Relaxed surfaces of Hf2ZnAl3 (R-3m)

Miller indices refer to the conventional cell with roughly a = 5.3 Å, c = 12.6 Å. A slab's termination, or an adsorbate's site, needn't be the most stable one. Unless it was free, the lattice is the bulk crystal's, which may come from another functional.

A (10-11) slab (12 Al, 8 Hf and 4 Zn atoms), relaxed in r2SCAN with the first 12 atoms held:
24
Lattice="5.1838 0 0 -2.5152 4.5327 0 0 0 30.5271" pbc="T T F"
Al 0.077 1.481 11.784
Zn 2.669 1.481 11.784
Al 1.411 3.747 11.784
Hf -1.168 3.739 13.393
Al 1.411 2.221 13.926
Hf 3.99 0.703 14.459
Al 1.411 0.695 16.068
Zn 0.153 2.962 16.068
Al 2.745 2.962 16.068
Hf 4.016 0.687 17.677
Al -1.104 3.702 18.21
Hf 1.474 2.184 18.743
Al -1.252 2.285 7.529
Al 0.063 4.519 7.529
Zn -2.488 4.517 7.599
Hf 1.346 2.26 9.02
Al 3.91 0.75 9.633
Hf -1.183 3.749 10.209
Al -1.105 2.166 20.375
Al 0.238 4.448 20.375
Zn -2.376 4.451 20.372
Hf 1.485 2.177 21.863
Al 4.059 0.662 22.761
Hf -1.073 3.684 22.853

A (11-23) slab (30 Al, 20 Hf and 10 Zn atoms), relaxed in r2SCAN:
60
Lattice="9.0668 0 0 2.8761 9.9607 0 0 0 26.146" pbc="T T F"
Al 3.648 5.657 7.644
Al 9.177 1.252 8.441
Al 10.443 6.287 8.441
Hf 9.703 9.241 8.449
Al 5.175 3.823 8.547
Hf 8.28 4.159 8.452
Zn 5.856 6.33 8.572
Al 6.532 8.907 8.629
Zn 4.398 1.285 8.728
Hf 3.589 8.296 8.947
Hf 2.189 3.388 8.952
Al 6.76 1.963 9.678
Al 8.151 6.968 9.654
Hf 2.196 0.593 10.596
Hf 3.615 5.581 10.651
Al 8.297 0.155 10.814
Zn 8.998 2.612 10.832
Al 4.469 2.678 10.845
Al 9.715 5.134 10.806
Al 5.889 7.621 10.829
Zn 10.429 7.607 10.816
Hf 6.728 4.676 11.057
Hf 8.174 9.635 11.088
Al 2.16 3.302 11.963
Al 3.601 8.286 11.962
Hf 6.707 1.928 12.797
Hf 8.142 6.898 12.781
Al 3.683 1.475 13.073
Zn 4.396 3.965 13.092
Al 8.932 3.963 13.07
Al 5.121 6.455 13.073
Zn 5.846 8.945 13.054
Al 10.377 8.948 13.076
Hf 0.659 1.022 13.349
Hf 2.1 6.012 13.365
Al 6.641 4.625 14.184
Al 8.082 9.608 14.183
Hf 2.068 3.276 15.058
Hf 3.514 8.234 15.089
Al 2.897 0.272 15.301
Zn 7.434 0.338 15.314
Al 8.135 2.794 15.332
Al 4.353 5.289 15.317
Zn 8.88 5.303 15.33
Al 9.593 7.776 15.34
Hf 5.17 2.357 15.55
Hf 6.627 7.33 15.495
Al 0.605 0.987 16.468
Al 2.091 5.942 16.492
Hf 6.653 4.615 17.199
Hf 8.053 9.522 17.194
Zn 2.967 1.664 17.418
Al 3.71 4.004 17.518
Zn 4.386 6.581 17.574
Al 5.067 9.087 17.599
Al 7.256 1.698 17.706
Hf 9.606 3.67 17.697
Al 8.866 6.623 17.705
Hf 11.029 8.751 17.694
Al 6.594 7.254 18.502

A (02-21) slab (30 Al, 20 Hf and 10 Zn atoms), relaxed in r2SCAN:
60
Lattice="8.9343 0 0 3.0967 10.0538 0 0 0 26.2066" pbc="T T F"
Zn 8.874 0.014 7.785
Al 6.648 0.711 8.418
Hf 6.015 3.698 8.473
Al 8.41 5.663 8.462
Hf 7.571 8.63 8.466
Al 2.203 0.692 8.563
Al 2.922 3.297 8.648
Al 4.536 8.238 8.563
Al 3.676 5.681 8.655
Hf 8.904 2.73 8.964
Hf 10.478 7.813 8.971
Zn 6.032 6.385 9.637
Zn 4.457 1.4 9.652
Hf 10.465 5.029 10.611
Hf 8.919 0.01 10.662
Al 6.705 2.057 10.824
Al 7.49 4.588 10.836
Al 8.254 7.075 10.828
Al 9.027 9.612 10.817
Al 2.256 2.051 10.852
Al 3.825 7.084 10.859
Hf 4.508 4.111 11.148
Hf 6.049 9.148 11.109
Zn 8.938 2.754 11.974
Zn 10.487 7.775 11.966
Hf 4.463 1.372 12.843
Hf 6.015 6.407 12.854
Al 1.459 0.926 13.103
Al 2.237 3.44 13.097
Al 6.704 3.439 13.11
Al 3.008 5.953 13.103
Al 3.779 8.467 13.11
Al 8.245 8.468 13.097
Hf 7.39 0.481 13.364
Hf 8.934 5.5 13.353
Zn 4.463 4.132 14.241
Zn 6.011 9.152 14.233
Hf 8.901 2.759 15.098
Hf 10.442 7.796 15.059
Al 2.191 4.823 15.348
Al 5.923 2.295 15.389
Al 6.696 4.831 15.378
Al 7.46 7.319 15.371
Al 8.245 9.85 15.382
Al 3.76 9.856 15.354
Hf 2.934 1.843 15.544
Hf 4.485 6.878 15.596
Zn 7.396 0.453 16.555
Zn 8.918 5.522 16.57
Hf 4.471 4.094 17.236
Hf 6.046 9.177 17.243
Al 0.715 1.161 17.643
Al 1.48 3.669 17.643
Al 2.34 6.226 17.551
Al 3.093 8.61 17.559
Hf 7.379 3.277 17.741
Al 6.54 6.244 17.745
Hf 8.935 8.208 17.734
Al 5.205 1.142 17.788
Zn 2.979 1.839 18.422

A (10-14) slab (15 Al, 10 Hf and 5 Zn atoms), relaxed in r2SCAN with the first 12 atoms held:
30
Lattice="5.26 0 0 0 7.3851 0 0 0 26.6672" pbc="T T F"
Al 2.63 3.477 11.393
Zn 0 7.17 11.393
Al 1.315 1.604 12.689
Al 3.945 1.604 12.689
Hf 0 4.369 12.683
Hf 2.63 6.224 12.695
Zn 2.63 3.423 13.984
Al 0 7.116 13.984
Hf 2.63 0.623 15.274
Hf 0 2.478 15.286
Al 1.315 5.243 15.28
Al 3.945 5.243 15.28
Al 1.324 1.737 7.508
Al 3.936 1.737 7.508
Hf 0 4.419 7.688
Hf 2.63 6.365 7.684
Zn 2.63 3.614 8.646
Al 0 7.18 8.691
Hf 2.63 0.716 10.095
Hf 0 2.611 10.115
Al 1.313 5.36 10.121
Al 3.947 5.36 10.121
Zn 0 7.118 16.539
Al 2.63 3.326 16.563
Hf 0 4.223 17.825
Hf 2.63 6.191 17.845
Al 1.31 1.48 17.993
Al 3.95 1.48 17.993
Zn 2.63 3.737 19.073
Al 0 6.684 19.081

A (02-21) slab (15 Al, 10 Hf and 5 Zn atoms), relaxed in r2SCAN with the first 11 atoms held:
30
Lattice="5.26 0 0 -2.63 8.5384 0 0 0 25.3648" pbc="T T F"
Al 2.63 1.527 10.862
Al -1.315 5.796 10.862
Al 1.315 5.796 10.862
Hf 0 3.07 11.141
Zn 0 7.728 11.983
Hf 2.63 3.848 12.824
Al 1.315 1.122 13.103
Al 3.945 1.122 13.103
Al 0 5.391 13.103
Hf 2.63 6.934 13.382
Zn 0 3.054 14.224
Zn 2.63 8.464 7.81
Hf 0 4.658 8.497
Al 2.63 6.143 8.45
Al 1.286 1.885 8.618
Al 3.974 1.885 8.618
Hf 0 7.726 8.959
Zn 2.63 3.846 9.686
Hf 2.63 8.501 10.691
Hf 0 7.698 15.093
Al 0 0.686 15.351
Al -1.328 4.993 15.376
Al 1.328 4.993 15.376
Hf 2.63 2.267 15.597
Zn 2.63 6.922 16.58
Hf 0 3.103 17.219
Al 1.357 0.424 17.596
Al 3.903 0.424 17.596
Al 2.63 4.435 17.731
Hf 0 6.106 17.744

A (11-23) slab (15 Al, 10 Hf and 5 Zn atoms), relaxed in r2SCAN with the first 11 atoms held:
30
Lattice="5.1838 0 0 -2.5152 8.7109 0 0 0 25.314" pbc="T T F"
Al 1.411 3.538 10.844
Zn 0.153 7.893 10.844
Al 2.745 7.893 10.844
Hf -1.168 5.122 11.126
Al 1.411 1.156 11.958
Hf 1.474 5.901 12.79
Zn 0.153 3.129 13.073
Al 2.745 3.129 13.073
Al -1.104 7.485 13.073
Hf 4.016 0.358 13.356
Al -1.104 5.103 14.188
Al 3.897 1.937 7.666
Hf -1.161 6.729 8.479
Al 1.431 8.283 8.467
Al 0.043 3.889 8.61
Zn 2.697 3.88 8.642
Hf 1.353 1.165 8.933
Al 1.423 5.9 9.701
Hf 4.01 1.911 10.665
Hf 1.471 1.101 15.094
Al 4.104 2.703 15.309
Al 0.245 7.063 15.337
Zn 2.807 7.075 15.326
Hf 1.488 4.324 15.548
Al 4.076 0.334 16.5
Hf -1.057 5.132 17.179
Zn 2.78 2.436 17.486
Al 0.268 2.451 17.583
Al 1.54 6.511 17.689
Hf -1.059 8.178 17.7

A (11-20) slab (15 Al, 10 Hf and 5 Zn atoms), relaxed in r2SCAN:
30
Lattice="5.1838 0 0 -0.1534 7.3835 0 0 0 28.1499" pbc="T T F"
Al 3.754 5.824 7.598
Zn 2.513 3.735 8.832
Al 5.105 3.718 8.772
Hf 3.871 0.885 8.913
Hf 1.171 6.37 8.904
Al 1.269 1.791 9.945
Al 3.785 5.506 10.17
Hf 3.837 2.721 11.445
Al 2.43 7.365 11.45
Hf 1.189 4.587 11.466
Zn 5.028 7.377 11.452
Al 1.258 1.844 12.728
Al 3.774 5.524 12.77
Hf 3.86 0.922 14.075
Al -0.075 3.672 14.075
Zn 2.517 3.674 14.075
Hf 1.172 6.449 14.075
Al 1.258 1.844 15.422
Al 3.774 5.524 15.38
Hf 3.837 2.721 16.705
Hf 1.189 4.587 16.684
Al 2.43 7.365 16.7
Zn 5.028 7.377 16.698
Al 3.785 5.506 17.98
Al 1.269 1.791 18.205
Hf 3.871 0.885 19.237
Hf 1.171 6.37 19.246
Zn 2.513 3.735 19.318
Al 5.105 3.718 19.378
Al 3.754 5.824 20.551
